Relaxed structures from a DFT study of Cl on Se's site in free-standing monolayer WSe2 (2H) under 2% biaxial tension

They can include metastable forms and reference structures, such as a clean host or a free molecule. Learned potentials proposed many of the starting structures, and made any amorphous part.

A slab (ClSe71W36, charge +2, net moment 1 μB), relaxed in r2SCAN+rVV10:
108
Lattice="20.191 0 0 -10.0955 17.4859 0 0 0 19" pbc="T T F"
Se -1.691 4.848 7.847
Se 1.691 4.848 7.846
Se 8.428 16.507 7.849
Se 0 1.944 7.855
Se 6.726 1.944 7.858
Se 10.095 1.95 7.86
Se 13.466 1.945 7.857
Se 3.366 1.955 7.851
Se 16.826 1.955 7.85
Se 5.05 4.86 7.863
Se 8.417 4.858 7.862
Se 11.776 4.856 7.862
Se 15.141 4.861 7.864
Se -3.37 7.765 7.858
Se -0.001 7.765 7.859
Se 3.372 7.766 7.859
Se 6.73 7.768 7.86
Se 10.095 7.775 7.862
Se 13.463 7.769 7.86
Se -5.05 10.687 7.86
Se -1.68 10.681 7.856
Se 1.681 10.68 7.855
Se 5.05 10.687 7.859
Se 8.419 10.683 7.861
Se 11.774 10.682 7.862
Se -6.731 13.598 7.861
Se -3.371 13.597 7.857
Se -0.001 13.603 7.856
Se 3.373 13.598 7.855
Se 6.734 13.597 7.86
Se 10.096 13.6 7.861
Se -8.427 16.506 7.85
Se -5.055 16.521 7.856
Se -1.682 16.516 7.859
Se 1.683 16.514 7.858
Se 5.055 16.521 7.856
W 3.344 0.006 9.495
W 6.729 0.001 9.501
W 10.096 0.009 9.501
W 13.462 0.003 9.5
W 16.847 0.006 9.494
W 1.691 2.92 9.487
W 5.048 2.919 9.507
W 8.405 2.912 9.505
W 11.786 2.912 9.504
W 15.145 2.917 9.507
W 18.499 2.919 9.487
W -3.359 5.823 9.506
W 0.001 5.807 9.494
W 3.358 5.822 9.506
W 6.735 5.827 9.507
W 10.097 5.835 9.507
W 13.455 5.828 9.507
W -5.048 8.745 9.504
W -1.691 8.735 9.5
W 1.69 8.735 9.5
W 5.051 8.745 9.504
W 8.408 8.739 9.507
W 11.784 8.738 9.507
W -3.36 11.652 9.502
W 0.002 11.659 9.499
W 3.361 11.654 9.501
W 6.738 11.652 9.504
W 10.096 11.663 9.507
W 13.454 11.653 9.505
W -8.413 14.571 9.507
W -5.051 14.58 9.502
W -1.69 14.568 9.5
W 1.691 14.567 9.499
W 5.052 14.579 9.5
W 8.415 14.573 9.506
W 10.095 17.479 9.488
Cl -0.002 1.945 11.032
Se 3.359 1.945 11.142
Se 10.095 1.947 11.147
Se 16.833 1.943 11.143
Se -1.678 4.849 11.146
Se 1.678 4.847 11.147
Se -3.367 7.768 11.149
Se 0 7.76 11.137
Se 3.369 7.769 11.147
Se -5.047 10.688 11.147
Se -1.677 10.681 11.144
Se 1.68 10.68 11.145
Se 5.047 10.688 11.147
Se -6.727 13.599 11.147
Se -3.37 13.598 11.145
Se 0 13.603 11.142
Se 3.372 13.6 11.145
Se 6.729 13.598 11.146
Se -8.421 16.518 11.144
Se -5.059 16.524 11.142
Se -1.682 16.514 11.143
Se 1.684 16.512 11.142
Se 5.059 16.523 11.14
Se 8.421 16.519 11.145
Se 6.727 1.94 11.15
Se 13.465 1.94 11.15
Se 5.048 4.861 11.151
Se 8.417 4.856 11.151
Se 11.776 4.854 11.151
Se 15.142 4.86 11.15
Se 6.728 7.769 11.152
Se 10.095 7.775 11.152
Se 13.465 7.77 11.152
Se 8.416 10.684 11.151
Se 11.776 10.683 11.151
Se 10.095 13.601 11.154

A slab (ClSe71W36, charge +1), relaxed in r2SCAN+rVV10:
108
Lattice="20.191 0 0 -10.0955 17.4859 0 0 0 19" pbc="T T F"
Se 3.365 1.957 7.849
Se 1.694 4.851 7.85
Se -8.425 16.507 7.849
Se 0 1.942 7.853
Se 6.73 1.947 7.859
Se 10.096 1.945 7.86
Se 13.462 1.947 7.86
Se 16.826 1.956 7.851
Se -1.694 4.851 7.85
Se 5.051 4.86 7.863
Se 8.414 4.859 7.863
Se 11.778 4.859 7.863
Se 15.14 4.859 7.864
Se -3.368 7.768 7.86
Se 0 7.764 7.859
Se 3.369 7.769 7.86
Se 6.733 7.771 7.863
Se 10.096 7.771 7.865
Se 13.458 7.771 7.863
Se -5.05 10.683 7.861
Se -1.683 10.682 7.857
Se 1.685 10.683 7.858
Se 5.051 10.684 7.862
Se 8.415 10.683 7.863
Se 11.777 10.683 7.863
Se -6.734 13.597 7.859
Se -3.368 13.6 7.856
Se 0.001 13.599 7.857
Se 3.369 13.599 7.858
Se 6.735 13.597 7.861
Se 10.096 13.595 7.863
Se -5.054 16.518 7.856
Se -1.684 16.516 7.856
Se 1.685 16.516 7.857
Se 5.055 16.517 7.859
Se 8.424 16.507 7.85
W 3.347 0.01 9.492
W 6.727 0.003 9.498
W 10.096 0 9.5
W 13.464 0.003 9.5
W 16.844 0.01 9.494
W 1.69 2.919 9.486
W 5.046 2.915 9.504
W 8.412 2.916 9.504
W 11.78 2.916 9.504
W 15.145 2.915 9.506
W 18.501 2.918 9.486
W -3.365 5.826 9.506
W 0 5.808 9.494
W 3.365 5.826 9.506
W 6.732 5.829 9.507
W 10.096 5.828 9.507
W 13.459 5.829 9.508
W -1.684 8.738 9.5
W 1.685 8.737 9.501
W 5.05 8.74 9.505
W 8.414 8.742 9.508
W 11.778 8.742 9.508
W 15.142 8.74 9.504
W -3.365 11.656 9.5
W 0.001 11.654 9.499
W 3.367 11.656 9.502
W 6.734 11.656 9.505
W 10.096 11.654 9.507
W 13.459 11.656 9.504
W -8.414 14.573 9.505
W -5.053 14.572 9.499
W -1.684 14.572 9.498
W 1.685 14.572 9.499
W 5.053 14.571 9.501
W 8.416 14.573 9.506
W 10.095 17.477 9.486
Cl 0 1.942 11.03
Se 3.359 1.945 11.14
Se 6.73 1.942 11.145
Se 10.095 1.942 11.145
Se 13.461 1.941 11.147
Se 16.834 1.945 11.142
Se -1.681 4.849 11.142
Se 1.681 4.849 11.142
Se 5.05 4.858 11.149
Se 15.142 4.858 11.15
Se -3.364 7.771 11.147
Se 0 7.758 11.138
Se 3.365 7.771 11.147
Se -5.046 10.686 11.145
Se -1.682 10.683 11.142
Se 1.682 10.683 11.143
Se 5.048 10.685 11.147
Se -6.729 13.6 11.145
Se -3.367 13.602 11.141
Se 0 13.6 11.14
Se 3.367 13.602 11.143
Se 6.731 13.6 11.147
Se 10.097 13.598 11.149
Se -8.418 16.519 11.14
Se -5.059 16.52 11.135
Se -1.685 16.515 11.141
Se 1.685 16.515 11.142
Se 5.059 16.52 11.138
Se 8.419 16.519 11.142
Se 8.414 4.856 11.15
Se 11.778 4.856 11.15
Se 6.731 7.771 11.151
Se 10.096 7.771 11.151
Se 13.461 7.772 11.151
Se 8.413 10.685 11.151
Se 11.779 10.685 11.15

A slab (ClSe71W36, net moment 1 μB), relaxed in r2SCAN+rVV10:
108
Lattice="20.191 0 0 -10.0955 17.4859 0 0 0 19" pbc="T T F"
Se -6.716 13.585 7.842
Se 6.716 13.585 7.842
Se 10.096 13.589 7.838
Se -8.364 16.482 7.794
Se 8.363 16.481 7.794
Se 0.001 1.929 7.91
Se 6.725 1.949 7.878
Se 10.096 1.946 7.876
Se 13.468 1.948 7.878
Se 3.352 1.968 7.878
Se 16.84 1.968 7.879
Se -1.687 4.847 7.88
Se 1.688 4.847 7.879
Se 5.047 4.856 7.878
Se 8.412 4.856 7.873
Se 11.78 4.856 7.873
Se 15.145 4.856 7.878
Se -3.364 7.769 7.867
Se 0 7.765 7.87
Se 3.365 7.769 7.866
Se 6.729 7.766 7.865
Se 10.096 7.765 7.864
Se 13.462 7.766 7.866
Se -5.042 10.68 7.858
Se -1.68 10.684 7.862
Se 1.681 10.684 7.862
Se 5.043 10.68 7.858
Se 8.41 10.676 7.851
Se 11.782 10.676 7.851
Se -3.36 13.6 7.859
Se 0 13.602 7.864
Se 3.36 13.6 7.859
Se -5.042 16.522 7.863
Se -1.681 16.519 7.868
Se 1.682 16.519 7.869
Se 5.043 16.522 7.863
W 10.095 17.37 9.373
W 3.358 0.008 9.496
W 6.731 0 9.511
W 10.096 -0.001 9.514
W 13.461 0 9.512
W 16.834 0.007 9.497
W -1.684 2.932 9.536
W 1.686 2.933 9.536
W 5.041 2.917 9.525
W 8.411 2.916 9.517
W 11.781 2.916 9.518
W 15.151 2.917 9.526
W -3.366 5.836 9.519
W 0 5.823 9.517
W 3.368 5.836 9.519
W 6.731 5.83 9.515
W 10.096 5.828 9.513
W 13.461 5.83 9.516
W -5.048 8.743 9.506
W -1.683 8.744 9.508
W 1.684 8.744 9.508
W 5.048 8.743 9.506
W 8.413 8.742 9.503
W 11.779 8.742 9.503
W -6.729 11.653 9.494
W -3.363 11.657 9.501
W 0 11.657 9.504
W 3.364 11.657 9.502
W 6.73 11.653 9.494
W 10.096 11.651 9.486
W -8.399 14.566 9.47
W -5.048 14.568 9.495
W -1.683 14.573 9.506
W 1.683 14.573 9.506
W 5.049 14.568 9.495
W 8.4 14.566 9.47
Se 10.096 7.776 11.148
Se -5.049 10.69 11.142
Se -1.683 10.689 11.147
Se 1.684 10.689 11.147
Se 5.05 10.69 11.143
Se 8.416 10.69 11.137
Se 11.776 10.69 11.137
Se -6.736 13.6 11.132
Se -3.369 13.601 11.143
Se 0 13.6 11.147
Se 3.37 13.601 11.143
Se 6.737 13.6 11.132
Se 10.096 13.605 11.11
Se -8.44 16.521 11.105
Se -5.059 16.511 11.139
Se 5.059 16.511 11.139
Se 8.44 16.52 11.106
Se 3.359 1.934 11.162
Se 6.73 1.94 11.159
Se 10.096 1.942 11.157
Se 13.462 1.939 11.159
Se 16.833 1.933 11.162
Cl 0.001 2.151 11.206
Se -1.691 4.881 11.167
Se 1.692 4.881 11.166
Se 5.051 4.863 11.162
Se 8.414 4.86 11.158
Se 11.778 4.86 11.158
Se 15.141 4.863 11.163
Se -3.367 7.783 11.154
Se 0.001 7.776 11.151
Se 3.368 7.783 11.153
Se 6.732 7.778 11.15
Se 13.46 7.778 11.151
Se -1.684 16.511 11.154
Se 1.685 16.511 11.154

A slab (ClSe71W36, net moment 1 μB), relaxed in r2SCAN+rVV10:
108
Lattice="20.191 0 0 -10.0955 17.4859 0 0 0 19" pbc="T T F"
Se 0 1.942 7.867
Se 6.731 1.945 7.865
Se 10.095 1.945 7.865
Se 13.461 1.947 7.866
Se 3.369 1.956 7.851
Se 16.82 1.952 7.852
Se -1.695 4.857 7.854
Se 1.695 4.853 7.852
Se 5.052 4.859 7.869
Se 8.414 4.859 7.866
Se 11.777 4.859 7.865
Se 15.14 4.861 7.866
Se -3.368 7.771 7.863
Se 0 7.766 7.863
Se 3.368 7.77 7.864
Se 6.733 7.771 7.865
Se 10.095 7.771 7.867
Se 13.458 7.772 7.866
Se -5.048 10.685 7.863
Se -1.683 10.685 7.861
Se 1.684 10.684 7.861
Se 5.05 10.684 7.864
Se 8.414 10.683 7.866
Se 11.778 10.683 7.866
Se -6.731 13.596 7.863
Se -3.366 13.599 7.861
Se 0 13.6 7.861
Se 3.366 13.599 7.861
Se 6.734 13.598 7.866
Se 10.098 13.595 7.866
Se -8.418 16.504 7.854
Se -5.051 16.517 7.863
Se -1.683 16.515 7.861
Se 1.682 16.515 7.861
Se 5.051 16.516 7.861
Se 8.417 16.505 7.852
W 3.354 0.015 9.496
W 6.73 0 9.502
W 10.094 0 9.503
W 16.836 0.007 9.494
W 1.706 2.927 9.488
W 5.045 2.914 9.508
W 8.412 2.918 9.506
W 11.777 2.917 9.505
W 15.147 2.918 9.506
W 18.485 2.927 9.483
W -3.366 5.831 9.506
W 0.005 5.81 9.496
W 3.363 5.827 9.508
W 6.734 5.831 9.508
W 10.095 5.829 9.508
W 13.459 5.83 9.507
W -5.049 8.743 9.505
W -1.685 8.741 9.501
W 1.683 8.741 9.502
W 5.051 8.741 9.506
W 8.413 8.742 9.508
W 11.777 8.742 9.507
W -6.729 11.655 9.505
W -3.365 11.657 9.502
W 0.001 11.655 9.501
W 3.365 11.656 9.503
W 6.732 11.654 9.505
W 10.096 11.655 9.507
W -8.411 14.569 9.506
W -5.05 14.57 9.502
W -1.683 14.572 9.501
W 1.683 14.572 9.501
W 5.048 14.573 9.501
W 8.418 14.572 9.507
W 3.366 17.484 9.501
W 10.096 17.46 9.482
Cl 0.003 1.945 11.019
Se 3.362 1.945 11.144
Se 6.731 1.941 11.145
Se 10.095 1.942 11.144
Se 13.46 1.942 11.142
Se 16.83 1.944 11.139
Se -1.681 4.852 11.138
Se 1.682 4.852 11.144
Se 5.051 4.859 11.147
Se 8.414 4.857 11.149
Se 11.777 4.857 11.148
Se 15.142 4.861 11.147
Se -3.365 7.773 11.145
Se 0 7.761 11.135
Se 3.364 7.773 11.145
Se 6.731 7.772 11.149
Se 10.096 7.771 11.149
Se 13.46 7.773 11.147
Se -5.045 10.686 11.145
Se -1.681 10.684 11.142
Se 1.682 10.684 11.143
Se 5.047 10.686 11.145
Se 8.412 10.685 11.148
Se 11.779 10.685 11.147
Se -6.728 13.598 11.145
Se -3.365 13.601 11.142
Se 0 13.6 11.141
Se 3.366 13.601 11.142
Se 6.73 13.599 11.142
Se 10.098 13.597 11.147
Se -8.415 16.518 11.137
Se -5.056 16.519 11.136
Se -1.684 16.514 11.143
Se 1.683 16.514 11.142
Se 5.056 16.519 11.136
Se 8.416 16.517 11.138

A slab (ClSe71W36, charge +1), relaxed in HSE06:
108
Lattice="20.1177 0 0 -10.0589 17.4225 0 0 0 19" pbc="T T F"
Se 0 1.936 7.858
Se 3.352 1.95 7.855
Se 6.705 1.94 7.863
Se 10.059 1.938 7.864
Se 13.413 1.939 7.863
Se 16.766 1.949 7.855
Se -1.688 4.833 7.855
Se 1.688 4.833 7.855
Se 5.032 4.842 7.866
Se 8.383 4.842 7.864
Se 11.735 4.841 7.864
Se 15.086 4.841 7.866
Se -3.356 7.741 7.863
Se 0 7.737 7.862
Se 3.356 7.741 7.863
Se 6.708 7.743 7.864
Se 10.059 7.743 7.866
Se 13.41 7.743 7.864
Se -5.031 10.646 7.864
Se -1.677 10.645 7.861
Se 1.678 10.645 7.861
Se 5.032 10.646 7.864
Se 8.384 10.645 7.864
Se 11.734 10.645 7.865
Se -6.709 13.549 7.863
Se 6.71 13.549 7.863
Se 10.059 13.548 7.866
Se -3.356 13.551 7.861
Se 0 13.551 7.861
Se 3.356 13.551 7.861
Se -8.394 16.449 7.856
Se 8.395 16.448 7.855
Se -5.036 16.458 7.862
Se -1.678 16.457 7.861
Se 1.678 16.456 7.861
Se 5.036 16.458 7.862
W 3.335 0.01 9.495
W 6.703 0.004 9.5
W 10.059 0.001 9.501
W 13.415 0.003 9.5
W 16.783 0.01 9.495
W 1.683 2.908 9.489
W 5.027 2.905 9.505
W 8.381 2.906 9.503
W 11.737 2.906 9.503
W 15.091 2.904 9.505
W 18.435 2.908 9.489
W -3.352 5.806 9.505
W 0 5.788 9.495
W 3.352 5.806 9.505
W 6.708 5.809 9.505
W 10.059 5.807 9.505
W 13.41 5.808 9.505
W -1.678 8.707 9.5
W 1.678 8.707 9.5
W 5.031 8.709 9.503
W 8.383 8.711 9.505
W 11.735 8.711 9.505
W 15.087 8.709 9.503
W -3.354 11.615 9.501
W 0 11.613 9.499
W 3.354 11.615 9.501
W 6.709 11.615 9.503
W 10.059 11.613 9.506
W 13.41 11.615 9.503
W -8.384 14.52 9.506
W -5.034 14.52 9.5
W -1.679 14.52 9.499
W 1.679 14.52 9.499
W 5.035 14.519 9.5
W 8.384 14.52 9.506
W 10.059 17.415 9.489
Cl 0.001 1.936 11.021
Se 3.348 1.938 11.139
Se 6.706 1.936 11.142
Se 10.059 1.935 11.141
Se 13.411 1.935 11.142
Se 16.771 1.938 11.139
Se -1.675 4.835 11.139
Se 1.676 4.835 11.139
Se 5.032 4.841 11.145
Se 8.383 4.84 11.145
Se 11.735 4.839 11.145
Se 15.086 4.841 11.145
Se -3.353 7.744 11.142
Se 0 7.733 11.134
Se 3.353 7.745 11.142
Se 6.707 7.744 11.145
Se 10.059 7.743 11.145
Se 13.412 7.744 11.145
Se -5.029 10.647 11.141
Se -1.676 10.645 11.139
Se 1.676 10.645 11.139
Se 5.029 10.647 11.141
Se 8.382 10.646 11.145
Se 11.736 10.646 11.145
Se 10.059 13.548 11.145
Se -6.705 13.55 11.142
Se -3.355 13.552 11.139
Se 0 13.551 11.137
Se 3.355 13.552 11.139
Se 6.705 13.55 11.142
Se -8.387 16.458 11.139
Se -5.04 16.46 11.134
Se -1.679 16.455 11.139
Se 1.678 16.455 11.139
Se 5.039 16.46 11.134
Se 8.387 16.458 11.139

A slab (ClSe71W36, net moment 1 μB), relaxed in HSE06:
108
Lattice="20.1177 0 0 -10.0589 17.4225 0 0 0 19" pbc="T T F"
Se -0.001 1.935 7.873
Se 3.356 1.948 7.856
Se 6.706 1.938 7.868
Se 10.058 1.938 7.867
Se 13.411 1.94 7.87
Se 16.757 1.944 7.858
Se -1.688 4.843 7.859
Se 1.689 4.836 7.856
Se 5.033 4.841 7.872
Se 8.383 4.842 7.868
Se 11.734 4.842 7.868
Se 15.085 4.846 7.868
Se -3.356 7.746 7.865
Se 0.001 7.74 7.867
Se 3.355 7.743 7.867
Se 6.708 7.742 7.868
Se 10.059 7.743 7.868
Se 13.41 7.745 7.869
Se -5.029 10.647 7.865
Se -1.677 10.647 7.864
Se 1.677 10.646 7.863
Se 5.031 10.645 7.867
Se 8.383 10.644 7.868
Se 11.736 10.644 7.869
Se -6.705 13.546 7.865
Se 3.352 13.549 7.864
Se 6.709 13.548 7.87
Se 10.062 13.545 7.868
Se -3.353 13.55 7.864
Se 0 13.551 7.864
Se -8.385 16.443 7.859
Se 8.385 16.444 7.858
Se -5.032 16.456 7.867
Se -1.677 16.455 7.863
Se 1.675 16.455 7.864
Se 5.031 16.455 7.864
W 3.344 0.014 9.497
W 6.707 0 9.502
W 10.057 0 9.502
W 16.772 0.005 9.496
W 1.701 2.918 9.49
W 5.027 2.902 9.507
W 8.382 2.907 9.505
W 11.732 2.907 9.504
W 15.091 2.91 9.506
W 18.416 2.921 9.485
W -3.356 5.813 9.506
W 0.007 5.792 9.497
W 3.35 5.807 9.507
W 6.709 5.809 9.507
W 10.058 5.808 9.506
W 13.41 5.809 9.506
W -5.03 8.713 9.504
W -1.679 8.711 9.501
W 1.677 8.712 9.501
W 5.032 8.709 9.505
W 8.382 8.71 9.506
W 11.734 8.71 9.506
W -6.704 11.613 9.504
W -3.352 11.615 9.502
W 0.001 11.614 9.501
W 3.352 11.613 9.502
W 6.707 11.611 9.504
W 10.059 11.612 9.506
W -8.379 14.513 9.506
W -5.031 14.516 9.501
W -1.677 14.52 9.501
W 1.676 14.518 9.501
W 5.027 14.52 9.501
W 8.39 14.517 9.506
W 3.353 17.419 9.501
W 10.061 17.392 9.485
Cl 0.003 1.938 11.009
Se 3.352 1.937 11.142
Se 6.708 1.933 11.141
Se 10.058 1.936 11.14
Se 13.41 1.936 11.137
Se 16.764 1.937 11.136
Se -1.677 4.841 11.135
Se 1.677 4.838 11.142
Se 5.032 4.841 11.142
Se 8.383 4.84 11.144
Se 11.734 4.84 11.144
Se 15.087 4.845 11.143
Se -3.353 7.748 11.142
Se 0.001 7.736 11.132
Se 3.352 7.746 11.141
Se 6.707 7.744 11.144
Se 10.059 7.743 11.144
Se 13.411 7.745 11.143
Se -5.027 10.648 11.141
Se -1.675 10.647 11.138
Se 1.676 10.646 11.139
Se 5.029 10.646 11.14
Se 8.382 10.646 11.143
Se 11.737 10.646 11.143
Se -6.702 13.548 11.142
Se 6.705 13.549 11.137
Se 10.063 13.546 11.143
Se -3.352 13.551 11.138
Se 0 13.551 11.137
Se 3.352 13.551 11.138
Se -8.381 16.454 11.135
Se -5.035 16.458 11.132
Se -1.677 16.454 11.139
Se 1.676 16.454 11.138
Se 5.035 16.457 11.134
Se 8.383 16.454 11.135

A slab (ClSe71W36, net moment 1 μB), relaxed in HSE06:
108
Lattice="20.1177 0 0 -10.0589 17.4225 0 0 0 19" pbc="T T F"
Se 8.379 10.638 7.85
Se 11.739 10.638 7.85
Se -6.689 13.536 7.84
Se 6.689 13.535 7.84
Se 10.059 13.54 7.836
Se -8.326 16.42 7.791
Se 8.325 16.42 7.791
Se 0.001 1.922 7.911
Se 6.701 1.941 7.879
Se 10.059 1.939 7.876
Se 13.418 1.942 7.878
Se 3.339 1.962 7.882
Se 16.781 1.963 7.883
Se -1.681 4.825 7.882
Se 1.682 4.826 7.881
Se 5.029 4.838 7.878
Se 8.382 4.838 7.873
Se 11.737 4.838 7.873
Se 15.089 4.837 7.878
Se -3.352 7.74 7.865
Se 0 7.736 7.868
Se 3.352 7.741 7.864
Se 6.705 7.738 7.864
Se 10.059 7.737 7.863
Se 13.413 7.738 7.864
Se -5.024 10.642 7.857
Se -1.675 10.646 7.86
Se 1.674 10.646 7.86
Se 5.024 10.642 7.856
Se -3.348 13.552 7.859
Se 0 13.554 7.864
Se 3.347 13.552 7.858
Se -5.023 16.463 7.865
Se -1.675 16.46 7.869
Se 1.675 16.46 7.869
Se 5.023 16.463 7.864
W 10.058 17.302 9.363
W 3.349 0.01 9.496
W 6.708 0.001 9.51
W 10.059 0 9.511
W 13.41 0.001 9.509
W 16.769 0.009 9.495
W -1.676 2.92 9.539
W 1.678 2.921 9.538
W 5.024 2.907 9.523
W 8.381 2.906 9.514
W 11.737 2.906 9.514
W 15.094 2.907 9.523
W -3.355 5.815 9.514
W 0 5.803 9.514
W 3.355 5.815 9.514
W 6.707 5.809 9.511
W 10.059 5.807 9.509
W 13.411 5.809 9.511
W -5.029 8.711 9.5
W -1.677 8.712 9.502
W 1.677 8.712 9.502
W 5.029 8.711 9.5
W 8.382 8.71 9.498
W 11.736 8.71 9.498
W -6.704 11.611 9.489
W -3.351 11.615 9.497
W 0 11.615 9.499
W 3.351 11.615 9.497
W 6.704 11.611 9.489
W 10.059 11.609 9.481
W -8.367 14.511 9.465
W -5.03 14.515 9.492
W -1.677 14.52 9.503
W 1.677 14.52 9.502
W 5.03 14.514 9.491
W 8.367 14.511 9.464
Se 0 7.749 11.142
Se 10.059 7.749 11.14
Se -3.355 7.755 11.145
Se 3.355 7.756 11.145
Se 6.707 7.75 11.142
Se 13.41 7.75 11.142
Se -5.031 10.651 11.134
Se -1.677 10.65 11.138
Se 1.677 10.65 11.138
Se 5.031 10.651 11.134
Se 8.385 10.652 11.128
Se 11.733 10.652 11.128
Se -6.712 13.55 11.125
Se 0 13.55 11.14
Se 6.712 13.55 11.124
Se -3.357 13.551 11.136
Se 3.357 13.551 11.136
Se 10.059 13.556 11.1
Se -8.41 16.458 11.096
Se -5.039 16.451 11.134
Se -1.677 16.451 11.148
Se 1.678 16.451 11.148
Se 5.039 16.451 11.133
Se 8.409 16.457 11.096
Se 3.35 1.926 11.157
Se 6.707 1.934 11.153
Se 10.059 1.936 11.151
Se 13.412 1.933 11.153
Se 16.769 1.926 11.157
Cl 0.001 2.166 11.209
Se 5.032 4.847 11.155
Se 8.384 4.843 11.151
Se 11.735 4.843 11.151
Se 15.086 4.847 11.155
Se -1.686 4.867 11.159
Se 1.687 4.867 11.159

A slab (ClSe71W36, charge -1, net moment 2 μB), relaxed in r2SCAN+rVV10:
108
Lattice="20.191 0 0 -10.0955 17.4859 0 0 0 19" pbc="T T F"
Se 0 1.945 7.879
Se 3.377 1.949 7.852
Se 6.733 1.945 7.869
Se 10.096 1.944 7.866
Se 13.459 1.945 7.869
Se 16.815 1.948 7.852
Se -1.693 4.864 7.852
Se 1.693 4.863 7.852
Se 5.052 4.86 7.87
Se 8.414 4.859 7.869
Se 11.777 4.859 7.869
Se 15.139 4.86 7.869
Se -3.368 7.772 7.869
Se 0 7.771 7.864
Se 3.368 7.772 7.869
Se 6.733 7.772 7.869
Se 10.096 7.772 7.87
Se 13.459 7.772 7.869
Se -5.048 10.685 7.867
Se -1.683 10.687 7.864
Se 1.683 10.687 7.864
Se 5.049 10.685 7.867
Se 8.414 10.684 7.869
Se 11.777 10.684 7.869
Se -6.731 13.598 7.869
Se -3.364 13.599 7.864
Se 0 13.6 7.864
Se 3.364 13.599 7.864
Se 6.732 13.597 7.869
Se 10.096 13.595 7.869
Se -8.413 16.503 7.853
Se -5.048 16.514 7.865
Se -1.681 16.514 7.864
Se 1.681 16.514 7.864
Se 5.048 16.514 7.864
Se 8.413 16.502 7.852
W 3.356 0.005 9.496
W 10.096 -0.001 9.504
W 16.835 0.005 9.496
W 1.724 2.938 9.481
W 5.046 2.915 9.507
W 8.416 2.916 9.506
W 11.775 2.916 9.506
W 15.145 2.915 9.507
W 18.468 2.937 9.481
W -3.365 5.826 9.507
W 0 5.819 9.496
W 3.365 5.826 9.507
W 6.732 5.83 9.508
W 10.096 5.829 9.509
W 13.459 5.83 9.508
W -1.68 8.746 9.502
W 1.681 8.746 9.502
W 5.052 8.745 9.506
W 8.414 8.743 9.509
W 11.778 8.743 9.509
W 15.14 8.744 9.506
W -3.365 11.657 9.504
W 0 11.657 9.502
W 3.365 11.657 9.504
W 6.731 11.654 9.506
W 10.096 11.655 9.508
W 13.46 11.654 9.506
W -8.415 14.573 9.507
W -5.044 14.572 9.502
W -1.683 14.572 9.502
W 1.683 14.572 9.502
W 5.045 14.572 9.502
W 8.416 14.573 9.507
W 10.095 17.442 9.481
W -3.364 17.483 9.502
W 3.364 17.483 9.502
Cl 0 1.944 11.013
Se 3.365 1.942 11.14
Se 6.732 1.941 11.141
Se 10.096 1.941 11.144
Se 13.459 1.941 11.14
Se 16.827 1.941 11.14
Se -1.681 4.857 11.139
Se 1.681 4.857 11.139
Se 5.05 4.858 11.144
Se 8.414 4.857 11.147
Se 11.778 4.857 11.146
Se 15.141 4.858 11.144
Se -3.364 7.774 11.14
Se 0 7.766 11.134
Se 3.365 7.774 11.14
Se 6.731 7.772 11.147
Se 10.096 7.772 11.148
Se 13.461 7.772 11.146
Se -5.046 10.687 11.144
Se -1.681 10.686 11.141
Se 1.682 10.687 11.141
Se 5.046 10.687 11.144
Se 8.412 10.685 11.147
Se 11.779 10.685 11.147
Se -6.728 13.6 11.141
Se -3.364 13.6 11.142
Se 0 13.6 11.14
Se 3.364 13.601 11.141
Se 6.728 13.6 11.141
Se 10.096 13.598 11.145
Se -8.413 16.517 11.139
Se -5.053 16.518 11.135
Se -1.683 16.513 11.141
Se 1.683 16.513 11.141
Se 5.053 16.517 11.134
Se 8.414 16.516 11.139
